Relaxed surfaces of LaNi4 (R-3m)

Miller indices refer to the conventional cell with roughly a = 4.9 Å, c = 71.9 Å. A slab's termination, or an adsorbate's site, needn't be the most stable one. Unless it was free, the lattice is the bulk crystal's, which may come from another functional.

A (0001) slab (7 La and 28 Ni atoms, net moment 5.1 μB), relaxed in PBEsol:
35
Lattice="4.9038 0 0 -2.4519 4.2468 0 0 0 38.1691" pbc="T T F"
La 0 0 7.809
Ni 2.452 0 9.236
Ni -1.226 2.123 9.236
Ni 1.226 2.123 9.236
Ni 2.452 1.416 11.195
Ni 0 2.831 11.195
La 0 0 11.376
Ni 2.452 0 13.191
Ni -1.226 2.123 13.191
Ni 1.226 2.123 13.191
Ni 2.452 1.416 15.149
Ni 0 2.831 15.149
La 0 0 15.198
Ni 2.452 0 17.12
Ni -1.226 2.123 17.12
Ni 1.226 2.123 17.12
La 0 0 19.085
Ni 2.452 1.416 19.085
Ni 0 2.831 19.085
Ni 2.452 0 21.049
Ni -1.226 2.123 21.049
Ni 1.226 2.123 21.049
La 0 0 22.971
Ni 2.452 1.416 23.02
Ni 0 2.831 23.02
Ni 2.452 0 24.978
Ni -1.226 2.123 24.978
Ni 1.226 2.123 24.978
La 0 0 26.794
Ni 2.452 1.416 26.975
Ni 0 2.831 26.974
Ni 2.452 0 28.933
Ni -1.226 2.123 28.933
Ni 1.226 2.123 28.933
La 0 0 30.36

A (10-11) slab (21 La and 84 Ni atoms, net moment 14.4 μB), relaxed in PBEsol with the first 39 atoms held:
105
Lattice="4.9038 0 0 -2.4519 24.1552 0 0 0 28.2362" pbc="T T F"
Ni 0 10.087 11.937
La 2.452 11.494 11.851
La 2.452 7.943 12.06
Ni 0 6.135 12.165
La 2.452 4.129 12.283
Ni 0 2.211 12.396
La 2.452 0.249 12.511
Ni 2.452 22.442 12.626
La 0 20.524 12.739
Ni 2.452 18.518 12.857
La 0 16.71 12.963
Ni 2.452 14.566 13.085
La 0 13.159 13.171
Ni 0 8.207 13.462
Ni 0 4.263 13.694
Ni 0 0.332 13.924
Ni 1.223 10.211 14.052
Ni 3.681 10.211 14.052
Ni 2.452 20.556 14.155
Ni 1.226 6.259 14.286
Ni 3.678 6.259 14.286
Ni 2.452 16.607 14.387
Ni 1.226 2.336 14.516
Ni 3.678 2.336 14.516
Ni -1.226 22.566 14.746
Ni 1.226 22.566 14.746
Ni 2.452 8.295 14.875
Ni -1.226 18.643 14.976
Ni 1.226 18.643 14.976
Ni 2.452 4.346 15.107
Ni -1.223 14.691 15.21
Ni 1.223 14.691 15.21
Ni 2.452 0.415 15.338
Ni 0 20.639 15.568
Ni 0 16.694 15.8
La 0 11.743 16.091
Ni 2.452 10.336 16.177
La 0 8.192 16.299
Ni 2.452 6.384 16.405
Ni 2.452 6.021 8.039
La 0 7.959 7.968
La 0 3.987 8.062
La 0 0.022 8.294
Ni 2.452 1.993 8.251
La 2.452 20.231 8.527
Ni 0 22.195 8.483
La 2.452 16.309 8.749
Ni 0 18.208 8.731
La 2.452 12.55 8.841
Ni 0 14.187 8.981
Ni 2.452 8.066 9.256
Ni 2.452 4.059 9.398
Ni 2.452 0.09 9.654
Ni 1.236 10.052 9.838
Ni 3.668 10.052 9.838
Ni 0 20.283 9.876
Ni 1.21 6.054 10.031
Ni 3.694 6.054 10.031
Ni 0 16.286 10.135
Ni 1.211 2.108 10.253
Ni 3.693 2.108 10.253
Ni -1.241 22.311 10.487
Ni 1.241 22.311 10.487
Ni 0 8.083 10.597
Ni -1.243 18.359 10.72
Ni 1.243 18.359 10.72
Ni 0 4.115 10.81
Ni -1.256 14.36 10.949
Ni 1.256 14.36 10.949
Ni 0 0.169 11.037
Ni 2.452 20.375 11.271
Ni 2.452 16.401 11.485
La 0 4.391 16.499
La 0 0.492 16.733
Ni 2.452 2.462 16.666
Ni 0 22.686 16.897
La 2.452 20.741 16.965
Ni 0 18.763 17.131
La 2.452 16.923 17.202
La 2.452 13.406 17.258
Ni 0 14.834 17.35
Ni 2.452 8.641 18.104
Ni 2.452 4.598 18.267
Ni 1.224 10.669 18.329
Ni 3.68 10.669 18.329
Ni 2.452 0.594 18.522
Ni 1.221 6.62 18.477
Ni 3.683 6.62 18.477
Ni 1.212 2.612 18.711
Ni 3.692 2.612 18.711
Ni 0 8.668 18.815
Ni 0 20.746 18.768
Ni 0 12.717 18.887
Ni -1.24 22.768 18.945
Ni 1.24 22.768 18.945
Ni 0 4.647 19.036
Ni 0 16.724 19.068
Ni -1.235 18.76 19.196
Ni 1.235 18.76 19.196
Ni 0 0.639 19.29
Ni -1.244 14.699 19.409
Ni 1.244 14.699 19.409
Ni 2.452 20.784 19.522
Ni 2.452 16.734 19.74
La 2.452 12.01 20.282

A (01-12) slab (21 La and 84 Ni atoms, net moment 15.2 μB), relaxed in PBEsol with the first 38 atoms held:
105
Lattice="4.9038 0 0 0 24.2793 0 0 0 28.707" pbc="T T F"
La 2.452 15.139 12.038
Ni 0 16.938 12.25
Ni 0 6.52 12.451
La 2.452 18.933 12.483
Ni 0 20.841 12.707
La 2.452 22.794 12.937
Ni 0 0.467 13.166
La 2.452 2.375 13.39
Ni 0 14.788 13.422
Ni 0 4.37 13.624
La 2.452 6.169 13.835
Ni 1.229 12.758 13.898
Ni 3.675 12.758 13.898
Ni 0 18.718 13.883
Ni 0 8.301 14.089
La 2.452 9.702 14.25
Ni 0 22.628 14.343
Ni 1.226 16.69 14.358
Ni 3.678 16.69 14.358
Ni 0 2.261 14.802
Ni 2.452 14.628 14.829
Ni 1.226 20.594 14.816
Ni 3.678 20.594 14.816
Ni 1.226 0.219 15.275
Ni 3.678 0.219 15.275
Ni 0 6.185 15.263
Ni 2.452 18.552 15.289
Ni 1.226 4.123 15.733
Ni 3.678 4.123 15.733
Ni 2.452 22.464 15.749
La 0 11.111 15.841
Ni 2.452 12.511 16.002
Ni 2.452 2.095 16.208
Ni 1.223 8.054 16.193
Ni 3.681 8.054 16.193
La 0 14.643 16.256
Ni 2.452 16.443 16.467
Ni 2.452 6.024 16.669
La 0 15.353 7.977
Ni 2.452 17.291 8.141
La 0 19.322 8.278
Ni 2.452 21.297 8.583
La 0 23.266 8.74
Ni 2.452 0.956 9.045
La 0 2.912 9.201
Ni 2.452 15.17 9.219
Ni 2.452 4.914 9.519
La 0 10.583 9.509
Ni 2.452 19.169 9.61
La 0 6.807 9.698
Ni 1.233 13.169 9.773
Ni 3.671 13.169 9.773
Ni 2.452 9.035 10.007
Ni 1.209 17.139 10.125
Ni 3.695 17.139 10.125
Ni 2.452 23.117 10.091
Ni 2.452 2.781 10.548
Ni 0 15.083 10.611
Ni 1.211 21.068 10.574
Ni 3.693 21.068 10.574
Ni 1.211 0.72 11.037
Ni 3.693 0.72 11.037
Ni 2.452 6.776 11.011
Ni 0 19.03 11.015
Ni 1.212 4.654 11.499
Ni 3.692 4.654 11.499
Ni 0 22.958 11.47
La 2.452 11.517 11.679
Ni 0 12.968 11.816
Ni 0 2.609 11.929
Ni 1.192 8.607 11.952
Ni 3.712 8.607 11.952
La 0 18.43 16.684
Ni 2.452 20.344 16.955
La 0 22.314 17.137
Ni 2.452 24.257 17.415
La 0 1.927 17.6
Ni 2.452 3.885 17.874
Ni 2.452 14.19 17.942
La 0 5.747 18.041
Ni 1.257 12.149 18.068
Ni 3.647 12.149 18.068
Ni 2.452 7.761 18.283
La 0 9.287 18.435
Ni 2.452 18.134 18.447
Ni 1.205 16.108 18.529
Ni 3.698 16.108 18.529
Ni 0 14.008 18.87
Ni 2.452 22.12 18.923
Ni 1.212 20.095 18.989
Ni 3.692 20.095 18.989
Ni 0 18.046 19.212
Ni 2.452 1.826 19.406
Ni 1.212 24.075 19.456
Ni 3.692 24.075 19.456
Ni 0 22.03 19.684
Ni 1.216 3.792 19.935
Ni 3.688 3.792 19.935
Ni 2.452 5.834 19.873
Ni 0 11.765 19.986
Ni 0 1.744 20.15
Ni 1.239 7.847 20.32
Ni 3.664 7.847 20.32
La 2.452 10.883 20.479
Ni 0 5.79 20.565

A (01-15) slab (21 La and 84 Ni atoms, net moment 15.9 μB), relaxed in PBEsol with the first 37 atoms held:
105
Lattice="4.9038 0 0 2.4519 25.131 0 0 0 27.6209" pbc="T T F"
La 4.904 2.611 11.651
Ni 2.452 13.493 11.895
Ni 4.904 23.727 11.948
Ni 3.678 21.635 12.071
Ni 6.13 21.635 12.071
Ni 2.452 19.549 12.197
Ni 2.452 4.67 12.259
La 4.904 15.421 12.46
La 4.904 6.024 12.653
Ni 2.452 11.177 12.69
Ni 1.223 9.096 12.819
Ni 3.681 9.096 12.819
Ni 2.452 17.264 13.001
Ni 2.452 2.387 13.061
Ni 1.226 0.275 13.178
Ni 3.678 0.275 13.178
Ni 2.452 23.328 13.306
La 4.904 19.15 13.555
Ni 2.452 14.973 13.804
Ni 3.678 12.895 13.932
Ni 6.13 12.895 13.932
Ni 4.904 10.783 14.05
Ni 2.452 21.037 14.109
Ni 1.229 4.074 14.292
Ni 3.675 4.074 14.292
Ni 4.904 1.993 14.42
La 2.452 7.146 14.457
La 4.904 22.88 14.65
Ni 4.904 8.5 14.851
Ni 2.452 18.751 14.913
Ni 3.678 16.666 15.039
Ni 6.13 16.666 15.039
Ni 4.904 14.574 15.163
Ni 2.452 24.808 15.215
La 2.452 10.559 15.459
La 2.452 1.415 15.726
Ni 4.904 12.297 15.97
La 2.452 3.957 7.822
Ni 4.904 14.627 8.006
Ni 3.669 22.775 8.088
Ni 6.138 22.775 8.088
Ni 2.452 24.833 8.126
Ni 4.904 20.719 8.296
Ni 4.904 5.81 8.366
La 2.452 16.472 8.388
Ni 4.904 12.392 8.797
Ni 1.213 10.333 8.878
Ni 3.69 10.333 8.878
Ni 4.904 24.647 8.872
Ni 4.904 18.466 8.971
Ni 1.209 1.513 9.095
Ni 3.695 1.513 9.095
Ni 4.904 3.574 9.055
La 2.452 20.401 9.415
Ni 4.904 16.218 9.712
Ni 2.452 12.101 9.789
Ni 3.667 14.123 9.9
Ni 6.14 14.123 9.9
La 4.904 8.178 10.021
Ni 4.904 22.299 10.064
Ni 2.452 3.188 10.34
Ni 1.237 5.274 10.265
Ni 3.667 5.274 10.265
La 2.452 24.097 10.588
Ni 2.452 9.772 10.82
Ni 4.904 19.987 10.789
Ni 3.668 17.893 10.938
Ni 6.139 17.893 10.938
Ni 2.452 0.837 11.088
Ni 2.452 15.824 11.056
La 4.904 11.663 11.375
Ni 2.452 22.521 16.096
Ni 3.669 20.434 16.174
Ni 6.138 20.434 16.174
Ni 4.904 3.51 16.311
Ni 4.904 18.329 16.317
La 2.452 14.192 16.516
La 2.452 4.902 16.701
Ni 4.904 9.903 16.776
Ni 1.188 7.784 16.917
Ni 3.715 7.784 16.917
Ni 4.904 16.004 17.039
Ni 4.904 1.223 17.145
Ni 3.66 24.241 17.275
Ni 6.147 24.241 17.275
Ni 4.904 22.151 17.44
La 2.452 17.873 17.682
Ni 1.251 11.611 17.991
Ni 3.653 11.611 17.991
Ni 2.452 9.472 18.055
Ni 4.904 19.849 18.133
Ni 4.904 13.613 18.214
Ni 1.231 2.971 18.29
Ni 3.673 2.971 18.29
Ni 2.452 0.903 18.491
La 2.452 21.707 18.723
Ni 2.452 7.146 18.795
Ni 4.904 17.575 18.807
La 4.904 5.627 18.951
Ni 2.452 13.427 18.97
Ni 3.672 15.493 19.005
Ni 6.135 15.493 19.005
Ni 4.904 23.756 19.198
La 4.904 9.482 19.365
La 4.904 0.503 19.688

A (01-15) slab (21 La and 84 Ni atoms, net moment 16.9 μB), relaxed in PBEsol:
105
Lattice="4.9038 0 0 2.4519 25.131 0 0 0 27.598" pbc="T T F"
La 4.904 7.3 7.95
Ni 1.232 1.248 8.341
Ni 3.672 1.248 8.341
Ni 2.452 18.098 8.27
Ni 2.452 3.315 8.351
La 4.904 11.15 8.412
Ni 2.452 9.619 8.543
La 4.904 19.991 8.643
Ni 2.452 24.307 8.555
Ni 4.904 3.151 9.064
Ni 3.667 13.712 9.144
Ni 6.141 13.712 9.144
Ni 2.452 15.825 9.077
Ni 2.452 22.028 9.216
Ni 1.253 5.153 9.295
Ni 3.65 5.153 9.295
Ni 2.452 7.296 9.26
La 4.904 23.972 9.641
Ni 2.452 19.747 9.943
Ni 4.904 15.577 9.97
Ni 3.691 17.628 10.15
Ni 6.116 17.628 10.15
Ni 4.904 0.757 10.317
Ni 1.192 8.974 10.415
Ni 3.712 8.974 10.415
Ni 4.904 6.85 10.54
La 2.452 2.546 10.812
La 2.452 11.807 10.751
Ni 2.452 23.559 11.036
Ni 4.904 13.33 11.122
Ni 3.687 21.449 11.171
Ni 6.121 21.449 11.171
Ni 4.904 4.417 11.27
Ni 4.904 19.364 11.3
La 2.452 15.279 11.677
La 2.452 6.184 11.845
Ni 4.904 17.035 12.149
Ni 4.904 2.175 12.227
Ni 1.233 0.093 12.311
Ni 3.671 0.093 12.311
Ni 4.904 8.301 12.449
Ni 4.904 23.147 12.394
La 2.452 18.989 12.707
La 2.452 9.544 12.977
Ni 4.904 14.781 13.031
Ni 3.667 12.721 13.138
Ni 6.141 12.721 13.138
Ni 4.904 5.969 13.175
Ni 4.904 20.87 13.236
Ni 1.224 3.866 13.375
Ni 3.68 3.866 13.375
Ni 2.452 1.784 13.56
La 2.452 22.739 13.799
Ni 4.904 18.563 14.038
Ni 3.676 16.48 14.223
Ni 6.132 16.48 14.223
Ni 2.452 14.378 14.423
Ni 4.904 24.608 14.362
Ni 1.215 7.626 14.46
Ni 3.689 7.626 14.46
Ni 2.452 5.565 14.567
La 4.904 10.802 14.621
La 4.904 1.358 14.891
Ni 2.452 12.045 15.149
Ni 4.904 22.33 15.204
Ni 3.685 20.254 15.287
Ni 6.122 20.254 15.287
Ni 2.452 3.311 15.449
Ni 2.452 18.171 15.371
La 4.904 14.163 15.753
La 4.904 5.067 15.921
Ni 2.452 0.983 16.298
Ni 2.452 15.93 16.328
Ni 3.687 24.028 16.427
Ni 6.121 24.028 16.427
Ni 2.452 7.017 16.476
Ni 2.452 21.918 16.562
La 4.904 8.54 16.847
La 4.904 17.8 16.786
Ni 2.452 13.497 17.058
Ni 1.26 11.372 17.183
Ni 3.644 11.372 17.183
Ni 2.452 19.589 17.281
Ni 1.239 2.719 17.448
Ni 3.664 2.719 17.448
Ni 2.452 4.77 17.628
Ni 4.904 0.6 17.655
La 4.904 21.505 17.957
Ni 4.904 13.051 18.338
Ni 3.705 15.194 18.303
Ni 6.102 15.194 18.303
Ni 2.452 23.45 18.382
Ni 4.904 4.522 18.521
Ni 1.215 6.634 18.454
Ni 3.689 6.634 18.454
Ni 2.452 17.196 18.534
La 2.452 0.355 18.955
Ni 2.452 21.17 19.043
Ni 4.904 10.728 19.055
La 2.452 9.196 19.186
Ni 4.904 17.031 19.247
Ni 4.904 2.249 19.328
Ni 3.684 19.098 19.257
Ni 6.124 19.098 19.257
La 2.452 13.046 19.648

A (01-18) slab (21 La and 84 Ni atoms, net moment 16.2 μB), relaxed in PBEsol with the first 35 atoms held:
105
Lattice="4.9038 0 0 0 26.6406 0 0 0 26.8238" pbc="T T F"
La 2.452 24.835 11.664
Ni 2.452 8.918 12.012
Ni 0 2.361 12.057
Ni 1.226 4.434 12.249
Ni 3.678 4.434 12.249
La 0 16.053 12.231
Ni 2.452 6.539 12.455
Ni 0 26.615 12.5
La 0 10.196 12.609
Ni 2.452 20.067 12.553
Ni 1.226 22.153 12.75
Ni 3.678 22.153 12.75
Ni 0 24.233 12.945
Ni 2.452 17.693 13.002
Ni 1.223 13.207 13.242
Ni 3.681 13.207 13.242
La 2.452 1.713 13.316
Ni 2.452 15.283 13.434
Ni 0 5.942 13.738
Ni 1.229 8.018 13.93
Ni 3.675 8.018 13.93
La 0 19.512 13.856
Ni 0 3.532 14.17
Ni 2.452 23.632 14.227
Ni 1.226 25.712 14.422
Ni 3.678 25.712 14.422
Ni 0 1.158 14.619
La 2.452 11.029 14.563
Ni 0 14.686 14.717
Ni 2.452 21.251 14.672
La 2.452 5.171 14.941
Ni 1.226 16.791 14.923
Ni 3.678 16.791 14.923
Ni 2.452 18.864 15.115
Ni 0 12.306 15.16
La 2.452 8.977 7.565
La 0 26.568 7.944
Ni 0 10.562 8.303
Ni 2.452 4.108 8.369
Ni 1.221 6.209 8.474
Ni 3.683 6.209 8.474
La 2.452 17.703 8.478
Ni 2.452 1.737 8.695
Ni 0 8.239 8.698
Ni 0 21.839 8.866
Ni 1.232 23.94 8.956
Ni 3.671 23.94 8.956
Ni 2.452 25.993 9.115
Ni 0 19.48 9.195
La 0 3.593 9.402
Ni 1.212 15.062 9.537
Ni 3.692 15.062 9.537
Ni 0 17.11 9.602
Ni 2.452 7.746 9.882
La 2.452 21.369 9.934
Ni 1.227 9.807 10.134
Ni 3.677 9.807 10.134
La 0 12.746 10.282
Ni 0 25.473 10.347
Ni 2.452 5.345 10.357
Ni 1.218 0.894 10.558
Ni 3.686 0.894 10.558
Ni 2.452 2.978 10.732
Ni 2.452 16.545 10.895
Ni 0 23.086 10.851
Ni 1.235 18.632 11.062
Ni 3.669 18.632 11.062
La 0 6.973 11.155
Ni 0 20.71 11.221
Ni 2.452 14.137 11.363
La 0 23.011 15.505
Ni 0 7.087 15.81
Ni 2.452 0.504 15.95
La 2.452 14.28 16.028
Ni 1.219 2.591 16.106
Ni 3.685 2.591 16.106
Ni 0 4.677 16.28
Ni 2.452 24.741 16.309
Ni 0 18.23 16.423
Ni 1.23 20.333 16.571
Ni 3.674 20.333 16.571
Ni 0 15.881 16.801
La 2.452 8.481 16.891
Ni 1.224 11.425 17.041
Ni 3.68 11.425 17.041
Ni 2.452 22.286 17.078
La 0 26.481 17.218
Ni 0 13.485 17.285
Ni 2.452 4.118 17.564
Ni 1.24 6.163 17.635
Ni 3.664 6.163 17.635
La 2.452 17.785 17.847
Ni 0 21.896 17.932
Ni 2.452 1.751 17.971
Ni 1.215 23.955 18.193
Ni 3.689 23.955 18.193
Ni 2.452 26.047 18.287
Ni 0 19.501 18.396
Ni 2.452 12.996 18.472
La 0 3.511 18.693
Ni 1.234 15.034 18.685
Ni 3.67 15.034 18.685
Ni 0 17.112 18.762
Ni 2.452 10.672 18.871
La 0 12.28 19.613

A (1 0 -1 10) slab (21 La and 84 Ni atoms, net moment 16.7 μB), relaxed in PBEsol:
105
Lattice="4.9038 0 0 0 27.9619 0 0 0 26.3538" pbc="T T F"
La 0.009 3.225 7.862
Ni 2.461 16.962 8.211
Ni 2.461 19.375 8.325
Ni 0.009 7.958 8.449
Ni 1.222 14.872 8.432
Ni 3.7 14.872 8.432
La 0.009 21.899 8.397
Ni 0.009 10.384 8.591
Ni 1.248 5.884 8.691
Ni 3.674 5.884 8.691
Ni 2.461 1.359 8.783
Ni 2.461 26.832 8.792
Ni 0.009 12.827 8.86
Ni 2.461 3.819 9
La 0.009 17.537 9.097
Ni 1.226 24.686 9.166
Ni 3.696 24.686 9.166
La 2.461 8.678 9.324
Ni 2.461 13.267 9.642
La 0.009 27.633 9.57
Ni 1.24 20.306 10.092
Ni 3.682 20.306 10.092
Ni 0.009 4.457 10.185
Ni 1.241 11.363 10.339
Ni 3.681 11.363 10.339
Ni 2.461 15.773 10.259
Ni 2.461 18.205 10.381
Ni 1.226 2.412 10.545
Ni 3.696 2.412 10.545
Ni 0.009 6.888 10.505
Ni 0.009 9.283 10.655
Ni 2.461 0.332 10.934
Ni 2.461 25.867 10.885
La 2.461 22.68 11.04
La 0.009 14.143 11.174
La 2.461 5.252 11.432
La 0.009 24.694 11.615
Ni 0.009 18.963 11.651
Ni 2.461 10.026 11.934
Ni 0.009 21.41 11.865
Ni 1.226 16.915 12.016
Ni 3.696 16.915 12.016
Ni 2.461 12.484 12.114
Ni 0.009 1.072 12.154
Ni 1.237 7.996 12.282
Ni 3.685 7.996 12.282
Ni 0.009 3.51 12.41
Ni 2.461 14.883 12.467
Ni 1.236 27.031 12.612
Ni 3.686 27.031 12.612
Ni 0.009 5.93 12.692
La 2.461 19.575 12.953
La 0.009 10.756 13.145
La 2.461 1.937 13.336
Ni 0.009 15.582 13.597
Ni 1.236 22.443 13.678
Ni 3.686 22.443 13.678
Ni 2.461 6.629 13.823
Ni 0.009 18.002 13.88
Ni 1.237 13.516 14.007
Ni 3.685 13.516 14.007
Ni 0.009 20.44 14.136
Ni 2.461 9.028 14.176
Ni 1.226 4.597 14.274
Ni 3.696 4.597 14.274
Ni 0.009 0.102 14.425
Ni 2.461 11.486 14.356
Ni 0.009 2.549 14.638
La 0.009 24.78 14.675
La 2.461 16.26 14.857
La 0.009 7.369 15.116
La 2.461 26.794 15.25
Ni 2.461 21.18 15.356
Ni 2.461 23.607 15.404
Ni 0.009 12.229 15.635
Ni 1.226 19.1 15.745
Ni 3.696 19.1 15.745
Ni 0.009 14.624 15.784
Ni 2.461 3.307 15.909
Ni 2.461 5.739 16.031
Ni 1.241 10.149 15.951
Ni 3.681 10.149 15.951
Ni 0.009 17.055 16.105
Ni 1.24 1.206 16.198
Ni 3.682 1.206 16.198
Ni 2.461 8.245 16.647
La 0.009 21.841 16.72
La 2.461 12.834 16.965
Ni 1.226 24.788 17.123
Ni 3.696 24.788 17.123
La 0.009 3.975 17.193
Ni 2.461 17.693 17.29
Ni 0.009 8.685 17.43
Ni 2.461 20.153 17.507
Ni 2.461 22.642 17.498
Ni 1.248 15.628 17.598
Ni 3.674 15.628 17.598
Ni 0.009 11.128 17.699
Ni 0.009 13.554 17.841
Ni 1.222 6.64 17.858
Ni 3.7 6.64 17.858
La 0.009 27.575 17.892
Ni 2.461 2.137 17.965
Ni 2.461 4.55 18.079
La 0.009 18.287 18.427

A (10-14) slab (21 La and 84 Ni atoms, net moment 15.4 μB), relaxed in PBEsol:
105
Lattice="4.9038 0 0 0 24.7696 0 0 0 27.6785" pbc="T T F"
Ni 2.452 11.156 8.029
La 2.452 4.921 8.107
La 0 9.801 8.132
Ni 2.452 17.448 8.112
Ni 1.23 19.501 8.195
Ni 3.674 19.501 8.195
Ni 0 3.026 8.48
Ni 0 21.559 8.523
La 2.452 0.935 8.82
Ni 2.452 13.433 8.874
Ni 0 17.575 8.852
Ni 1.244 15.554 8.962
Ni 3.66 15.554 8.962
Ni 0 23.795 9.301
Ni 0 5.246 9.371
Ni 1.211 7.303 9.627
Ni 3.693 7.303 9.627
La 2.452 21.795 9.638
Ni 0 13.663 9.684
Ni 1.213 11.628 9.925
Ni 3.691 11.628 9.925
Ni 0 1.29 10.116
Ni 0 19.876 10.196
Ni 1.243 3.371 10.433
Ni 3.661 3.371 10.433
La 2.452 18.039 10.602
Ni 2.452 5.474 10.668
Ni 0 16.129 10.959
Ni 0 22.166 11.035
Ni 1.233 24.264 11.283
Ni 3.67 24.264 11.283
La 0 9.049 11.384
La 2.452 14.338 11.376
Ni 2.452 1.574 11.487
Ni 2.452 7.666 11.683
Ni 0 12.369 11.851
Ni 0 18.353 12.019
La 0 5.579 12.157
Ni 1.231 20.434 12.223
Ni 3.672 20.434 12.223
La 2.452 10.905 12.309
Ni 2.452 22.503 12.422
Ni 2.452 3.803 12.516
Ni 0 14.543 12.838
La 0 1.839 12.945
Ni 1.232 16.606 13.066
Ni 3.672 16.606 13.066
Ni 2.452 18.679 13.36
Ni 2.452 24.735 13.37
Ni 2.452 6.047 13.486
Ni 1.228 8.109 13.742
Ni 3.676 8.109 13.742
La 0 22.828 13.839
Ni 1.228 12.778 13.937
Ni 3.676 12.778 13.937
Ni 2.452 14.839 14.192
Ni 2.452 2.207 14.319
Ni 2.452 20.921 14.309
Ni 1.232 4.28 14.612
Ni 3.672 4.28 14.612
La 0 19.047 14.733
Ni 0 6.344 14.84
Ni 2.452 17.083 15.162
Ni 2.452 23.152 15.256
La 2.452 9.981 15.369
Ni 1.231 0.453 15.456
Ni 3.672 0.453 15.456
La 0 15.307 15.521
Ni 0 2.533 15.659
Ni 0 8.518 15.828
Ni 2.452 13.22 15.995
Ni 2.452 19.312 16.192
La 2.452 6.548 16.302
La 0 11.837 16.295
Ni 1.233 21.392 16.396
Ni 3.67 21.392 16.396
Ni 0 23.49 16.644
Ni 0 4.757 16.72
Ni 2.452 15.412 17.011
La 2.452 2.847 17.077
Ni 1.243 17.515 17.246
Ni 3.661 17.515 17.246
Ni 0 1.01 17.483
Ni 0 19.597 17.562
Ni 1.213 9.258 17.754
Ni 3.691 9.258 17.754
Ni 0 7.224 17.995
La 2.452 23.861 18.04
Ni 1.211 13.584 18.052
Ni 3.693 13.584 18.052
Ni 0 15.64 18.308
Ni 0 21.861 18.378
Ni 1.244 5.332 18.716
Ni 3.66 5.332 18.716
Ni 0 3.311 18.827
Ni 2.452 7.453 18.804
La 2.452 19.952 18.858
Ni 0 17.86 19.198
Ni 0 24.097 19.156
Ni 1.23 1.385 19.483
Ni 3.674 1.385 19.483
La 0 11.085 19.546
Ni 2.452 3.438 19.566
Ni 2.452 9.73 19.649
La 2.452 15.965 19.572

A (1 0 -1 10) slab (21 La and 84 Ni atoms, net moment 16.6 μB), relaxed in PBEsol with the first 39 atoms held:
105
Lattice="4.9038 0 0 0 27.9619 0 0 0 26.5243" pbc="T T F"
Ni 0 6.35 11.38
Ni 1.226 1.86 11.55
Ni 3.678 1.86 11.55
Ni 2.452 22.945 11.482
Ni 2.452 25.357 11.708
Ni 0 13.992 11.814
Ni 1.226 20.891 11.867
Ni 3.678 20.891 11.867
Ni 2.452 27.775 11.93
Ni 0 16.427 12.026
Ni 1.223 11.939 12.2
Ni 3.681 11.939 12.2
Ni 0 18.832 12.255
La 2.452 4.497 12.464
La 0 23.662 12.703
La 2.452 14.865 12.943
Ni 0 0.529 13.151
Ni 1.223 7.423 13.206
Ni 3.681 7.423 13.206
Ni 0 2.934 13.38
Ni 2.452 19.549 13.476
Ni 1.226 26.432 13.539
Ni 3.678 26.432 13.539
Ni 0 5.37 13.592
Ni 2.452 21.966 13.699
Ni 1.226 17.502 13.857
Ni 3.678 17.502 13.857
Ni 2.452 24.378 13.924
Ni 0 13.012 14.027
La 0 9.714 14.325
Ni 0 15.421 14.258
La 2.452 1.202 14.398
La 2.452 11.797 14.744
La 0 20.31 14.671
Ni 2.452 6.091 14.811
Ni 2.452 8.5 15.042
Ni 0 25.095 15.145
Ni 1.226 4.01 15.212
Ni 3.678 4.01 15.212
Ni 0 20.875 8.031
Ni 1.199 27.721 8.042
Ni 3.705 27.721 8.042
Ni 0 23.271 8.167
Ni 1.241 18.817 8.291
Ni 3.662 18.817 8.291
Ni 0 25.687 8.43
Ni 2.452 11.926 8.486
Ni 2.452 14.337 8.499
La 0 2.35 8.746
Ni 2.452 16.776 8.731
Ni 1.207 9.879 8.771
Ni 3.697 9.879 8.771
La 2.452 21.56 8.908
La 0 12.714 9.147
Ni 2.452 26.179 9.28
Ni 0 17.24 9.542
La 2.452 7.45 9.643
Ni 2.452 0.776 9.745
Ni 1.228 5.179 9.67
Ni 3.676 5.179 9.67
Ni 1.231 24.255 9.907
Ni 3.673 24.255 9.907
Ni 2.452 3.174 9.96
Ni 0 19.76 10.092
Ni 1.22 15.339 10.225
Ni 3.684 15.339 10.225
Ni 0 22.169 10.237
Ni 2.452 10.809 10.538
Ni 2.452 13.242 10.593
La 0 27.021 10.742
La 2.452 18.157 11.01
Ni 0 3.873 11.179
La 0 9.484 11.196
Ni 0 27.515 15.345
Ni 2.452 16.156 15.503
Ni 1.236 23.053 15.547
Ni 3.668 23.053 15.547
Ni 0 1.982 15.609
Ni 2.452 18.587 15.657
Ni 1.219 14.1 15.865
Ni 3.685 14.1 15.865
Ni 2.452 21.012 15.947
La 0 6.648 16.103
Ni 0 11.886 16.251
La 2.452 25.877 16.419
La 0 16.995 16.719
Ni 2.452 2.644 16.81
Ni 1.223 9.79 16.769
Ni 3.681 9.79 16.769
Ni 2.452 5.105 17.003
Ni 0 21.644 17.123
Ni 1.233 0.593 17.152
Ni 3.671 0.593 17.152
Ni 2.452 7.6 17.267
Ni 0 24.075 17.311
Ni 0 26.461 17.426
Ni 1.221 19.608 17.469
Ni 3.683 19.608 17.469
Ni 2.452 15.102 17.632
Ni 2.452 17.496 17.733
La 0 3.278 17.923
Ni 0 8.332 18.173
La 0 13.428 18.193
La 2.452 22.342 18.227
La 2.452 9.307 19.117
